Relaxed structures from a DFT study of interstitial H in amorphous In-Ga-Zn oxide (In:Ga:Zn = 1:1:2)

They can include metastable forms and reference structures, such as a clean host or a free molecule. Learned potentials proposed many of the starting structures, and made any amorphous part.

A periodic cell (Ga18HIn18O90Zn36, net moment 1 μB), relaxed in r2SCAN:
163
Lattice="12.7859 0 0 0 12.7859 0 0 0 12.7859" pbc="T T T"
O 5.937 6.336 0.006
O 11.026 7.568 0.019
Ga 12.677 8.431 0.145
In 4.879 10.261 0.163
Zn 11.124 11.461 0.267
O 12.709 10.263 0.43
O 2.934 5.6 0.485
In 11.53 2.283 0.565
Zn 8.505 3.133 0.632
O 4.924 12.328 0.556
O 6.879 9.663 0.686
O 9.682 10.225 0.713
Zn 7.239 7.652 0.781
In 10.451 5.566 0.894
O 6.658 2.665 1.03
O 7.966 12.594 1.033
In 0.972 5.488 1.127
O 1.515 12.697 1.19
O 11.195 0.308 1.312
Ga 1.329 10.894 1.413
O 0.791 7.582 1.474
O 3.101 10.336 1.484
Ga 8.124 10.843 1.476
Zn 6.347 0.722 1.55
O 10.127 3.49 1.614
Zn 10.052 8.579 1.629
In 4.478 6.486 1.655
O 8.925 6.993 1.662
O 0.353 2.535 1.926
O 11.89 5.603 2.389
Zn 4.171 11.915 2.48
O 4.771 4.675 2.646
O 6.26 7.328 2.562
Zn 6.31 3.555 2.944
In 1.508 1.071 2.951
O 1.645 4.722 2.991
Ga 10.97 0.363 3.091
Zn 12.405 7.288 3.117
O 3.263 2.178 3.202
Zn 12.555 3.859 3.2
Zn 7.926 6.245 3.185
O 3.256 7.354 3.239
O 11.144 8.708 3.21
O 8.06 10.204 3.235
O 0.988 10.316 3.15
O 5.608 0.28 3.305
Ga 3.304 3.963 3.418
O 7.976 4.373 3.416
In 3.018 9.388 3.44
Zn 9.666 3.48 3.541
O 5.012 10.228 3.456
O 9.565 1.427 3.61
Ga 12.135 10.066 3.92
O 10.803 11.44 3.889
O 2.881 12.493 3.932
In 6.428 8.757 4.039
O 12.494 0.855 4.052
Zn 2.044 6.235 4.235
Ga 4.343 1.207 4.519
O 11.25 3.888 4.569
Ga 9.153 10.819 4.551
O 5.575 2.754 4.677
Zn 6.114 11.623 4.731
O 7.997 7.331 4.847
O 0.296 6.671 4.9
O 3.081 4.734 5.165
H 5.886 5.349 5.222
Ga 8.971 1.119 5.292
O 8.224 12.227 5.427
Zn 11.473 5.499 5.513
O 2.902 9.707 5.513
O 12.538 9.62 5.664
O 6.762 9.97 5.717
Zn 3 11.644 5.722
Ga 12.255 1.018 5.84
O 5.126 7.543 5.906
O 4.888 12.555 5.876
O 3.308 1.748 6.033
O 8.13 2.501 6.071
Zn 4.371 5.778 6.101
Zn 9.313 8.078 6.119
O 9.7 9.996 6.117
Zn 6.956 6.426 6.239
Ga 6.393 3.1 6.25
O 10.483 1.101 6.389
O 10.959 7.16 6.634
In 0.343 7.889 6.612
O 0.538 2.228 6.74
Ga 3.729 8.586 6.675
In 2.502 3.431 6.843
O 0.112 12.372 6.758
O 7.067 4.699 7.113
O 2.354 7.441 7.129
In 11.64 10.8 7.085
Zn 8.935 3.896 7.167
O 10.721 4.545 7.194
Zn 8.478 11.301 7.239
Ga 6.518 9.235 7.378
O 7.695 7.769 7.538
O 0.997 4.706 7.636
In 4.326 0.721 7.676
O 2.703 11.948 7.683
O 3.908 4.947 7.833
O 5.686 2.428 7.854
Zn 1.304 0.717 7.962
O 4.787 9.275 8.015
In 12.216 3.361 8.098
O 10.2 11.58 8.341
In 9.912 0.887 8.416
In 11.002 6.161 8.548
O 0.302 9.946 8.499
O 7.356 10.409 8.525
O 7.883 0.293 8.588
O 2.78 2.04 8.603
In 2.163 6.01 8.735
O 0.061 7.175 8.715
O 9.077 2.804 8.841
Ga 1.714 11.075 9.027
O 11.73 1.55 9.116
Zn 5.395 4.771 9.099
In 7.095 2.104 9.347
Zn 7.806 7.261 9.401
O 5.153 12.491 9.37
Zn 4.523 10.523 9.48
Ga 6.944 11.812 9.706
O 11.533 4.375 9.85
O 9.434 6.193 9.842
Ga 12.542 8.708 9.771
O 1.056 12.617 9.786
O 6.187 6.33 9.925
O 10.765 9.015 10.059
O 2.778 10.147 10.154
Zn 10.105 10.851 10.183
Ga 3.103 2.696 10.267
O 3.213 6.766 10.332
Ga 12.329 0.523 10.533
O 1.922 4.141 10.454
O 7.264 3.816 10.593
In 9.538 3.909 10.606
O 4.592 3.767 10.746
O 8.389 11.53 10.938
O 5.81 10.619 10.979
Zn 0.159 3.867 11.105
O 6.659 1.15 11.218
Zn 5.092 7.273 11.172
Zn 9.888 7.704 11.245
Zn 2.61 8.491 11.168
O 11.142 12.138 11.217
O 7.985 8.019 11.303
O 0.695 8.301 11.275
Zn 4.904 0.216 11.457
O 3.32 1.382 11.523
Zn 3.295 5.167 11.509
Zn 7.231 5.572 11.568
Zn 7.577 9.849 11.569
O 0.136 1.825 11.745
Zn 8.508 0.455 12.044
O 9.621 2.129 11.979
Zn 6 2.965 11.97
O 4.149 8.443 12.349
O 8.923 4.926 12.364
Zn 1.77 0.963 12.461
O 12.253 4.545 12.73

A periodic cell (Ga18HIn18O90Zn36, net moment 1 μB), relaxed in HSE06:
163
Lattice="12.7859 0 0 0 12.7859 0 0 0 12.7859" pbc="T T T"
O 11.043 7.559 0.032
Ga 12.694 8.413 0.158
In 4.891 10.246 0.184
Zn 11.155 11.452 0.286
O 12.736 10.243 0.469
In 11.534 2.276 0.586
Zn 8.518 3.149 0.613
O 2.965 5.498 0.554
O 4.936 12.312 0.554
O 6.887 9.651 0.709
O 9.705 10.216 0.721
Zn 7.263 7.622 0.786
In 10.476 5.557 0.885
O 7.979 12.583 1.024
O 6.652 2.663 1.059
In 0.981 5.442 1.151
O 1.533 12.696 1.217
O 11.22 0.31 1.331
Ga 1.345 10.894 1.446
Zn 6.353 0.684 1.539
In 4.384 6.742 1.469
O 0.825 7.535 1.451
O 3.117 10.343 1.496
Ga 8.152 10.837 1.46
O 10.141 3.489 1.608
Zn 10.082 8.573 1.645
O 8.944 6.987 1.669
O 0.364 2.548 1.936
O 11.903 5.599 2.387
Zn 4.184 11.927 2.484
O 6.214 7.308 2.561
O 4.804 4.853 2.818
In 1.527 1.097 2.945
Zn 6.386 3.42 2.937
O 1.671 4.723 3.03
Ga 11.005 0.363 3.107
Zn 12.437 7.28 3.109
O 3.302 2.217 3.159
Zn 12.55 3.862 3.217
Zn 7.967 6.245 3.198
O 3.265 7.386 3.194
O 11.199 8.715 3.209
O 8.113 10.215 3.228
O 1.028 10.312 3.184
O 5.619 0.293 3.317
O 7.972 4.371 3.393
O 5.04 10.234 3.431
Zn 9.668 3.472 3.536
Ga 3.282 3.957 3.539
H 5.128 5.464 3.494
In 3.055 9.408 3.458
O 9.589 1.413 3.62
O 10.849 11.44 3.904
O 2.901 12.543 3.947
In 6.516 8.805 3.951
Ga 12.175 10.057 3.958
O 12.526 0.872 4.061
Zn 2.076 6.26 4.232
Ga 4.335 1.202 4.518
O 5.537 2.794 4.635
O 11.241 3.899 4.574
Ga 9.196 10.833 4.553
O 8.007 7.371 4.819
Zn 6.114 11.634 4.751
O 0.327 6.676 4.901
O 3.097 4.745 5.235
Ga 8.982 1.115 5.297
O 8.247 12.218 5.428
Zn 11.472 5.501 5.525
O 2.962 9.702 5.524
O 12.57 9.6 5.703
O 6.726 9.95 5.687
Zn 3.012 11.645 5.747
Ga 12.265 1.007 5.848
O 5.111 7.389 5.935
O 4.883 12.571 5.889
O 3.322 1.778 6.035
O 8.102 2.477 6.053
Zn 9.337 8.083 6.125
O 9.729 10.004 6.116
Ga 6.372 3.105 6.213
Zn 6.941 6.53 6.251
O 10.492 1.108 6.39
Zn 4.112 5.864 6.423
O 10.986 7.156 6.643
In 0.377 7.853 6.621
Ga 3.786 8.566 6.664
O 0.526 2.214 6.773
O 0.123 12.359 6.753
In 2.463 3.4 6.899
O 7.001 4.743 6.904
Zn 8.867 3.93 7.129
O 2.421 7.372 7.133
In 11.678 10.786 7.119
O 10.68 4.55 7.199
Zn 8.535 11.307 7.245
Ga 6.554 9.274 7.372
O 7.744 7.839 7.551
In 4.332 0.728 7.687
O 0.967 4.692 7.663
O 2.715 11.943 7.722
O 5.701 2.417 7.832
Zn 1.292 0.692 7.99
O 3.813 4.857 8.017
O 4.824 9.26 8.001
In 12.166 3.36 8.083
O 10.231 11.601 8.342
In 9.907 0.914 8.405
In 11.002 6.156 8.545
O 0.328 9.951 8.538
O 7.362 10.454 8.509
O 7.904 0.316 8.614
O 2.784 2.008 8.621
O 0.077 7.171 8.726
O 9.051 2.833 8.82
In 2.085 5.979 8.835
O 11.71 1.557 9.131
Ga 1.732 11.072 9.078
Zn 5.371 4.754 9.21
In 7.093 2.117 9.337
Zn 7.825 7.272 9.393
O 5.169 12.468 9.378
Zn 4.538 10.508 9.465
Ga 6.956 11.832 9.7
O 11.516 4.369 9.845
O 9.443 6.203 9.839
Ga 12.545 8.707 9.784
O 1.031 12.603 9.81
O 6.185 6.362 9.898
O 10.776 9.023 10.071
O 2.808 10.142 10.198
Zn 10.104 10.862 10.183
Ga 3.085 2.684 10.28
O 3.195 6.757 10.399
Ga 12.301 0.521 10.541
O 1.9 4.128 10.474
O 7.228 3.836 10.579
In 9.53 3.904 10.593
O 4.561 3.744 10.805
O 8.363 11.512 10.941
O 5.773 10.543 11.004
Zn 0.123 3.839 11.104
O 6.646 1.162 11.209
Zn 5.08 7.258 11.175
Zn 9.905 7.704 11.247
Zn 2.619 8.493 11.214
O 11.132 12.133 11.239
O 7.994 7.995 11.329
O 0.701 8.31 11.287
Zn 4.892 0.215 11.457
O 3.295 1.358 11.518
Zn 3.265 5.13 11.548
Zn 7.27 5.617 11.54
Zn 7.552 9.825 11.568
O 0.112 1.81 11.762
Zn 8.503 0.451 12.031
O 9.603 2.134 11.97
Zn 6.006 2.958 11.975
O 8.941 4.925 12.354
Zn 1.748 0.946 12.466
O 4.132 8.358 12.509
O 12.274 4.544 12.743
O 5.941 6.329 12.776

A periodic cell (Ga18HIn18O90Zn36, charge -1), relaxed in r2SCAN:
163
Lattice="12.7859 0 0 0 12.7859 0 0 0 12.7859" pbc="T T T"
O 5.947 6.342 0.014
O 11.026 7.578 0.026
Ga 12.672 8.445 0.14
In 4.87 10.261 0.165
Zn 11.103 11.467 0.271
O 2.942 5.625 0.445
O 12.697 10.278 0.414
O 4.898 12.326 0.545
In 11.533 2.261 0.57
Zn 8.498 3.165 0.704
O 6.869 9.667 0.687
O 9.665 10.235 0.728
Zn 7.23 7.663 0.805
In 10.452 5.573 0.908
O 6.647 2.64 0.999
O 7.945 12.591 1.026
In 0.985 5.524 1.107
O 1.514 12.705 1.18
O 11.191 0.295 1.337
Ga 1.312 10.904 1.408
Zn 6.322 0.72 1.538
O 0.796 7.612 1.471
O 3.079 10.33 1.48
Ga 8.104 10.847 1.503
O 10.169 3.488 1.619
Zn 10.04 8.586 1.632
In 4.479 6.466 1.655
O 8.92 7.005 1.669
O 0.342 2.521 1.941
O 11.897 5.629 2.384
Zn 4.141 11.894 2.476
O 4.742 4.634 2.608
O 6.245 7.314 2.577
In 1.492 1.06 2.961
Zn 6.287 3.55 2.974
O 1.633 4.731 2.958
Ga 10.948 0.362 3.114
Zn 12.415 7.306 3.121
O 0.954 10.325 3.14
O 3.256 2.16 3.197
Zn 12.542 3.878 3.179
O 7.995 4.355 3.225
Zn 7.914 6.242 3.198
O 3.233 7.341 3.219
O 11.137 8.71 3.206
O 5.586 0.239 3.28
O 8.009 10.245 3.26
Ga 3.272 3.946 3.398
In 2.979 9.372 3.434
Zn 9.664 3.481 3.548
O 4.979 10.184 3.471
O 9.553 1.434 3.629
Ga 12.104 10.078 3.923
O 10.77 11.441 3.909
O 2.849 12.472 3.917
O 12.477 0.847 4.071
In 6.319 8.662 4.143
Zn 2.039 6.222 4.25
Ga 4.361 1.196 4.511
O 11.247 3.911 4.563
Ga 9.103 10.838 4.577
O 5.623 2.681 4.673
Zn 6.091 11.578 4.692
O 0.291 6.682 4.905
O 7.994 7.28 4.878
O 3.056 4.724 5.136
Ga 8.945 1.172 5.321
H 5.964 5.171 5.32
Zn 11.456 5.512 5.524
O 2.841 9.701 5.503
O 8.217 12.271 5.46
O 12.516 9.626 5.662
O 6.79 9.974 5.721
Zn 2.98 11.631 5.704
O 5.09 7.592 5.823
O 4.867 12.517 5.846
Ga 12.235 1.037 5.857
O 3.305 1.739 6.011
O 8.159 2.645 6.002
Zn 4.517 5.685 5.963
Zn 9.285 8.083 6.128
O 9.679 10.006 6.132
Ga 6.4 3.21 6.241
Zn 6.981 6.342 6.292
O 10.464 1.139 6.412
O 10.941 7.164 6.642
In 0.33 7.902 6.62
Ga 3.723 8.577 6.635
O 0.544 2.237 6.737
In 2.536 3.441 6.827
O 0.074 12.387 6.783
In 11.618 10.799 7.084
O 10.751 4.543 7.217
O 2.327 7.488 7.151
Zn 8.953 3.909 7.265
Zn 8.452 11.332 7.256
O 7.106 4.664 7.386
Ga 6.513 9.24 7.381
In 4.335 0.71 7.64
O 1.034 4.704 7.65
O 7.68 7.775 7.555
O 2.684 11.953 7.663
O 5.704 2.385 7.795
O 3.955 4.963 7.778
Zn 1.307 0.723 7.962
O 4.774 9.273 7.993
In 12.252 3.37 8.121
In 9.945 0.872 8.446
O 10.194 11.572 8.357
O 0.291 9.954 8.498
O 7.333 10.424 8.537
O 7.894 0.302 8.568
O 2.797 2.037 8.584
In 11.005 6.162 8.565
In 2.241 6.016 8.69
O 0.049 7.18 8.716
O 9.122 2.768 8.889
Zn 5.529 4.797 8.966
Ga 1.717 11.071 9.012
O 11.775 1.543 9.12
In 7.102 2.13 9.309
O 5.141 12.482 9.339
Zn 7.815 7.276 9.415
Zn 4.534 10.514 9.465
Ga 6.942 11.848 9.709
Ga 12.543 8.709 9.769
O 1.083 12.611 9.799
O 11.546 4.368 9.874
O 9.444 6.2 9.866
O 6.209 6.329 9.947
O 10.771 9.025 10.079
O 2.783 10.14 10.135
Ga 3.148 2.699 10.24
Zn 10.105 10.853 10.2
O 3.232 6.768 10.322
Ga 12.359 0.519 10.546
O 1.951 4.121 10.461
O 7.312 3.79 10.621
O 4.641 3.768 10.691
In 9.559 3.888 10.651
O 8.393 11.546 10.937
O 5.8 10.655 10.988
Zn 0.191 3.874 11.12
O 6.668 1.118 11.163
Zn 5.103 7.271 11.175
Zn 2.614 8.483 11.15
O 11.15 12.149 11.221
Zn 9.885 7.71 11.255
O 7.989 8.052 11.299
O 0.699 8.307 11.275
Zn 4.908 0.19 11.435
O 3.349 1.392 11.512
Zn 3.344 5.152 11.48
Zn 7.227 5.551 11.575
Zn 7.57 9.874 11.575
O 0.154 1.823 11.76
Zn 6.011 2.941 11.944
O 9.632 2.124 12.017
Zn 8.496 0.472 12.051
O 4.151 8.451 12.333
O 8.925 4.93 12.39
Zn 1.806 0.972 12.458
O 12.272 4.568 12.73

A periodic cell (Ga18HIn18O90Zn36, charge -1), relaxed in HSE06:
163
Lattice="12.7859 0 0 0 12.7859 0 0 0 12.7859" pbc="T T T"
O 5.947 6.347 0.02
O 11.025 7.585 0.015
Ga 12.672 8.444 0.121
In 4.867 10.255 0.184
Zn 11.117 11.454 0.278
O 2.955 5.642 0.45
O 12.713 10.269 0.425
In 11.521 2.227 0.587
O 4.896 12.304 0.576
Zn 8.505 3.173 0.691
O 6.867 9.672 0.681
O 9.668 10.233 0.74
Zn 7.223 7.669 0.814
In 10.472 5.575 0.889
O 6.657 2.631 0.999
O 7.941 12.58 1.021
In 1.001 5.544 1.107
O 1.527 12.691 1.196
O 11.193 0.279 1.359
Ga 1.319 10.891 1.428
Zn 6.326 0.71 1.549
O 0.785 7.611 1.454
O 3.08 10.309 1.491
Ga 8.109 10.842 1.501
O 10.183 3.489 1.602
Zn 10.05 8.581 1.635
In 4.488 6.44 1.672
O 8.923 7.002 1.655
O 0.321 2.497 1.953
O 11.888 5.641 2.377
Zn 4.136 11.902 2.487
O 4.729 4.619 2.618
O 6.235 7.319 2.583
O 1.629 4.73 2.944
In 1.49 1.056 2.961
Zn 6.288 3.554 2.987
Ga 10.969 0.354 3.134
Zn 12.411 7.31 3.111
O 3.238 2.16 3.215
Zn 12.525 3.889 3.154
O 7.995 4.362 3.221
Zn 7.924 6.251 3.191
O 3.226 7.337 3.207
O 11.145 8.717 3.211
O 0.959 10.303 3.152
O 5.581 0.25 3.293
O 8.02 10.259 3.26
Ga 3.256 3.942 3.405
In 2.995 9.361 3.434
Zn 9.661 3.473 3.53
O 4.984 10.173 3.47
O 9.571 1.425 3.637
Ga 12.111 10.074 3.938
O 10.784 11.439 3.925
O 2.842 12.48 3.917
O 12.493 0.843 4.089
In 6.314 8.657 4.148
Zn 2.029 6.215 4.24
Ga 4.36 1.205 4.518
O 11.235 3.92 4.549
Ga 9.111 10.842 4.577
O 5.624 2.688 4.691
Zn 6.075 11.575 4.691
O 0.287 6.687 4.905
O 7.989 7.292 4.87
O 3.034 4.719 5.139
Ga 8.959 1.168 5.322
H 5.963 5.176 5.302
Zn 11.445 5.506 5.52
O 2.862 9.71 5.489
O 8.238 12.271 5.465
O 12.508 9.623 5.68
O 6.781 9.973 5.713
Zn 2.979 11.639 5.703
O 5.074 7.593 5.812
O 4.861 12.533 5.844
Ga 12.244 1.052 5.87
Zn 4.507 5.685 5.939
O 3.312 1.758 6.022
O 8.168 2.632 6.001
Zn 9.278 8.09 6.132
O 9.684 10.009 6.13
Ga 6.418 3.206 6.249
Zn 6.983 6.349 6.285
O 10.474 1.153 6.413
O 10.924 7.144 6.637
In 0.304 7.891 6.613
Ga 3.722 8.585 6.629
O 0.542 2.249 6.763
In 2.547 3.444 6.847
O 0.067 12.398 6.79
O 2.309 7.515 7.145
In 11.625 10.813 7.088
O 10.773 4.535 7.234
Zn 8.967 3.895 7.263
Zn 8.467 11.33 7.256
O 7.123 4.667 7.36
Ga 6.509 9.252 7.374
In 4.343 0.726 7.63
O 7.665 7.787 7.551
O 1.065 4.69 7.703
O 2.678 11.967 7.66
O 5.721 2.397 7.809
O 3.956 4.973 7.765
Zn 1.323 0.735 7.964
O 4.776 9.27 7.985
In 12.265 3.378 8.15
O 10.203 11.592 8.346
In 9.95 0.887 8.433
O 0.272 9.977 8.508
O 7.321 10.441 8.526
O 7.915 0.322 8.571
O 2.822 2.037 8.589
In 11 6.157 8.564
In 2.268 6.045 8.657
O 0.021 7.197 8.694
O 9.12 2.772 8.896
Zn 5.511 4.782 8.972
Ga 1.703 11.087 9.002
O 11.757 1.559 9.139
In 7.11 2.132 9.315
O 5.159 12.485 9.286
Zn 7.807 7.264 9.405
Zn 4.531 10.541 9.442
Ga 6.948 11.873 9.69
Ga 12.529 8.718 9.759
O 1.069 12.623 9.793
O 11.539 4.364 9.889
O 9.449 6.211 9.852
O 6.209 6.304 9.95
O 10.767 9.036 10.078
O 2.779 10.148 10.095
Zn 10.106 10.866 10.189
Ga 3.157 2.661 10.262
O 3.212 6.744 10.317
Ga 12.347 0.52 10.547
O 1.949 4.046 10.523
O 7.324 3.765 10.646
O 4.638 3.745 10.699
In 9.562 3.872 10.657
O 8.385 11.544 10.92
O 5.767 10.736 11.003
O 6.661 1.1 11.144
Zn 0.176 3.856 11.146
Zn 2.613 8.494 11.111
Zn 5.101 7.253 11.178
Zn 9.868 7.728 11.247
O 11.159 12.139 11.227
O 7.972 8.076 11.268
O 0.694 8.324 11.256
Zn 4.924 0.132 11.44
O 3.358 1.335 11.509
Zn 3.311 5.127 11.482
Zn 7.23 5.544 11.576
Zn 7.527 9.891 11.559
O 0.135 1.798 11.787
Zn 6.006 2.911 11.946
Zn 8.482 0.463 12.047
O 9.637 2.117 12.017
O 4.16 8.489 12.273
O 8.949 4.935 12.376
Zn 1.803 0.953 12.46
O 12.3 4.605 12.743

A periodic cell (Ga18In18O90Zn36), relaxed in r2SCAN:
162
Lattice="12.7859 0 0 0 12.7859 0 0 0 12.7859" pbc="T T T"
O 5.94 6.316 0.005
O 11.039 7.545 0.021
Ga 12.692 8.402 0.151
In 4.896 10.247 0.163
Zn 11.144 11.436 0.271
O 12.723 10.235 0.443
O 2.947 5.578 0.499
In 11.538 2.263 0.562
Zn 8.515 3.118 0.637
O 4.931 12.315 0.554
O 6.893 9.646 0.693
O 9.7 10.202 0.717
Zn 7.258 7.626 0.775
In 10.465 5.543 0.896
O 6.67 2.639 1.028
O 7.978 12.579 1.034
In 0.988 5.45 1.138
O 1.518 12.669 1.2
O 11.196 0.289 1.31
Ga 1.345 10.864 1.423
O 0.806 7.55 1.475
O 3.118 10.315 1.487
Ga 8.143 10.828 1.471
Zn 6.355 0.701 1.557
O 10.142 3.467 1.611
Zn 10.067 8.556 1.636
In 4.495 6.454 1.668
O 8.942 6.969 1.667
O 0.368 2.511 1.916
O 11.907 5.574 2.393
Zn 4.182 11.892 2.48
O 6.283 7.301 2.558
O 4.785 4.649 2.656
Zn 6.328 3.542 2.948
In 1.516 1.048 2.956
O 1.671 4.683 3.001
Ga 10.975 0.343 3.088
Zn 12.422 7.262 3.119
O 3.266 2.148 3.207
Zn 12.581 3.829 3.207
Zn 7.948 6.218 3.2
O 3.27 7.327 3.241
O 11.163 8.684 3.216
O 8.089 10.194 3.235
O 1.012 10.282 3.161
O 5.617 0.25 3.308
O 8 4.345 3.405
In 3.044 9.358 3.443
O 5.034 10.201 3.446
Zn 9.691 3.461 3.542
Ga 3.336 3.93 3.456
O 9.57 1.406 3.614
Ga 12.157 10.037 3.93
O 10.828 11.419 3.894
O 2.89 12.459 3.937
O 12.498 0.844 4.047
In 6.487 8.756 4
Zn 2.064 6.198 4.23
Ga 4.343 1.177 4.521
O 11.276 3.864 4.576
Ga 9.177 10.809 4.557
O 5.544 2.742 4.657
Zn 6.12 11.601 4.737
O 8.019 7.334 4.843
O 0.321 6.65 4.902
O 3.086 4.691 5.2
Ga 8.964 1.111 5.294
O 8.236 12.206 5.432
Zn 11.49 5.482 5.515
O 2.946 9.659 5.524
O 12.563 9.589 5.673
O 6.748 9.936 5.713
Zn 3.018 11.606 5.724
Ga 12.246 0.989 5.835
O 5.143 7.393 5.933
O 4.899 12.536 5.882
O 3.297 1.712 6.037
O 8.094 2.462 6.088
Zn 9.342 8.062 6.122
O 9.716 9.986 6.125
Ga 6.357 3.089 6.226
Zn 4.149 5.83 6.296
Zn 6.956 6.494 6.268
O 10.479 1.104 6.389
O 10.993 7.152 6.636
In 0.395 7.861 6.616
O 0.521 2.198 6.745
Ga 3.795 8.543 6.672
O 0.107 12.343 6.746
In 2.464 3.382 6.853
O 6.993 4.723 6.954
Zn 8.868 3.919 7.132
O 2.423 7.353 7.119
In 11.647 10.766 7.091
O 10.672 4.543 7.181
Zn 8.503 11.313 7.251
Ga 6.567 9.252 7.399
O 0.955 4.684 7.624
O 7.755 7.808 7.574
In 4.323 0.705 7.679
O 2.706 11.92 7.676
O 5.673 2.428 7.853
O 3.835 4.855 7.938
Zn 1.295 0.681 7.955
O 4.829 9.241 8.018
In 12.166 3.341 8.068
O 10.218 11.581 8.345
In 9.903 0.893 8.415
In 11.002 6.149 8.539
O 0.321 9.906 8.488
O 7.374 10.438 8.537
O 7.889 0.293 8.599
O 2.761 2.003 8.612
O 0.083 7.148 8.722
O 9.061 2.822 8.819
In 2.102 5.949 8.8
Ga 1.725 11.045 9.02
O 11.717 1.543 9.126
Zn 5.367 4.746 9.144
In 7.089 2.102 9.335
Zn 7.815 7.253 9.419
O 5.147 12.476 9.373
Zn 4.54 10.502 9.477
Ga 6.947 11.825 9.731
O 11.531 4.362 9.835
O 9.444 6.181 9.847
Ga 12.552 8.687 9.774
O 1.041 12.579 9.769
O 6.191 6.312 9.919
O 10.775 8.997 10.053
O 2.794 10.119 10.142
Zn 10.112 10.838 10.181
Ga 3.089 2.676 10.268
O 3.211 6.74 10.347
Ga 12.329 0.501 10.528
O 1.914 4.134 10.454
O 7.251 3.802 10.595
In 9.536 3.898 10.598
O 4.581 3.733 10.775
O 8.403 11.518 10.949
O 5.826 10.607 10.979
Zn 0.145 3.84 11.094
O 6.663 1.122 11.203
Zn 5.095 7.253 11.173
Zn 9.902 7.687 11.248
Zn 2.621 8.473 11.171
O 11.155 12.112 11.224
O 7.996 8.001 11.323
O 0.705 8.284 11.277
Zn 4.895 0.208 11.459
O 3.302 1.359 11.523
Zn 3.302 5.143 11.527
Zn 7.234 5.551 11.575
Zn 7.589 9.835 11.571
O 0.14 1.804 11.738
Zn 8.521 0.443 12.047
O 9.626 2.116 11.969
Zn 6.005 2.934 11.977
O 4.163 8.435 12.341
O 8.93 4.906 12.364
Zn 1.763 0.947 12.48
O 12.264 4.526 12.728
